Relaxed structures: Fm-3m Cu(100) on R-3m CuAlO2(01-12)

5 cells of Cu(100) on 2 of CuAlO2(01-12), with [031] along [2-1-10]; the film is strained by +4.2% and +0.4% in the plane and −3.3% along its normal. The learned potential PET-MAD placed the film on the substrate, for up to three pairs of terminations. DFT then relaxed up to 6 Å on each side of the interface, with the rest of the substrate held and the rest of the film rigid, and the same atoms of each slab alone.

The interface (Al16Cu51O32), relaxed in r2SCAN+rVV10:
99
Lattice="5.6686 0 0 0 5.8806 0 0 0 43.2" pbc="T T F"
O 1.416 2.818 6.777
O 4.25 2.818 6.777
Cu 1.417 1.032 7.265
Cu 4.252 1.032 7.265
Al 2.834 3.791 7.342
Al 5.668 3.791 7.342
O 1.416 5.087 7.687
O 4.251 5.087 7.687
O 2.833 3.541 9.175
O 5.668 3.541 9.175
Cu 0.001 1.752 9.647
Cu 2.835 1.752 9.647
Al 1.416 4.711 9.617
Al 4.25 4.711 9.617
O 0 5.853 10.124
O 2.834 5.853 10.124
O 1.417 4.255 11.473
O 4.251 4.255 11.473
Cu 1.417 2.466 11.982
Cu 4.252 2.466 11.982
Al 0 5.406 11.982
Al 2.834 5.406 11.982
O 1.417 0.677 12.5
O 4.252 0.677 12.5
O 0 4.937 13.822
O 2.834 4.937 13.822
Al 1.417 0.208 14.34
Al 4.252 0.208 14.34
Cu 0 3.148 14.34
Cu 2.834 3.148 14.34
O 0 1.36 14.858
O 2.834 1.36 14.858
O 1.417 5.62 16.179
O 4.252 5.62 16.179
Al 0 0.891 16.698
Al 2.834 0.891 16.698
Cu 1.417 3.832 16.698
Cu 4.252 3.832 16.698
O 1.417 2.043 17.216
O 4.252 2.043 17.216
O 0 0.422 18.537
O 2.834 0.422 18.537
Al 1.417 1.574 19.055
Al 4.252 1.574 19.055
Cu 0 4.515 19.055
Cu 2.834 4.515 19.055
O 2.835 2.725 19.572
O 5.667 2.725 19.568
O 1.414 1.117 20.911
O 4.252 1.117 20.912
Cu 1.398 5.209 21.342
Cu 4.269 5.209 21.35
Al 2.834 2.258 21.419
Al 5.666 2.264 21.416
O 1.408 3.444 21.871
O 4.256 3.445 21.885
O 0.002 1.874 23.31
O 2.829 1.891 23.285
Al 1.431 3.113 23.688
Al 4.223 3.119 23.713
Cu 0.027 0.113 24.001
O 2.811 4.184 24.239
O 5.667 4.123 24.29
Cu 2.938 0.377 24.572
Cu 2.423 4.532 26.238
Cu 1.215 1.037 26.263
Cu 3.477 2.134 26.321
Cu 0.057 3.369 26.259
Cu 4.647 5.81 26.332
Cu 2.905 0.401 27.982
Cu 5.217 1.645 27.987
Cu 1.784 2.817 27.967
Cu 4.069 3.96 27.987
Cu 0.68 5.127 27.965
Cu 1.233 1.03 29.697
Cu 3.487 2.193 29.686
Cu 0.093 3.385 29.717
Cu 2.365 4.548 29.71
Cu 4.64 5.737 29.681
Cu 2.93 0.438 31.417
Cu 5.198 1.614 31.417
Cu 1.797 2.79 31.417
Cu 4.064 3.966 31.417
Cu 0.663 5.143 31.417
Cu 1.229 1.028 33.111
Cu 3.497 2.204 33.111
Cu 0.096 3.38 33.111
Cu 2.363 4.556 33.111
Cu 4.63 5.732 33.111
Cu 2.928 0.437 34.837
Cu 5.196 1.613 34.837
Cu 1.794 2.79 34.837
Cu 4.062 3.966 34.837
Cu 0.661 5.142 34.837
Cu 1.227 1.026 36.498
Cu 3.494 2.202 36.498
Cu 0.093 3.378 36.498
Cu 2.36 4.554 36.498
Cu 4.628 5.73 36.498

The strained slab of Fm-3m Cu(100) alone (Cu35), relaxed in r2SCAN+rVV10:
35
Lattice="5.6686 0 0 0 5.8806 0 0 0 24" pbc="T T F"
Cu 1.225 1.033 6.89
Cu 3.493 2.209 6.89
Cu 0.091 3.385 6.89
Cu 2.359 4.561 6.89
Cu 4.626 5.738 6.89
Cu 2.925 0.445 8.557
Cu 5.193 1.621 8.558
Cu 1.792 2.798 8.557
Cu 4.059 3.973 8.557
Cu 0.658 5.149 8.557
Cu 1.225 1.033 10.282
Cu 3.493 2.209 10.282
Cu 0.091 3.386 10.282
Cu 2.359 4.561 10.282
Cu 4.627 5.737 10.282
Cu 2.926 0.445 12.001
Cu 5.194 1.621 12.001
Cu 1.792 2.797 12.001
Cu 4.06 3.973 12.001
Cu 0.659 5.149 12.001
Cu 1.225 1.034 13.694
Cu 3.492 2.211 13.694
Cu 0.091 3.387 13.694
Cu 2.359 4.563 13.694
Cu 4.626 5.739 13.694
Cu 2.924 0.444 15.421
Cu 5.191 1.62 15.421
Cu 1.79 2.796 15.421
Cu 4.057 3.973 15.421
Cu 0.656 5.149 15.421
Cu 1.222 1.032 17.081
Cu 3.49 2.209 17.081
Cu 0.088 3.385 17.081
Cu 2.356 4.561 17.081
Cu 4.623 5.737 17.081
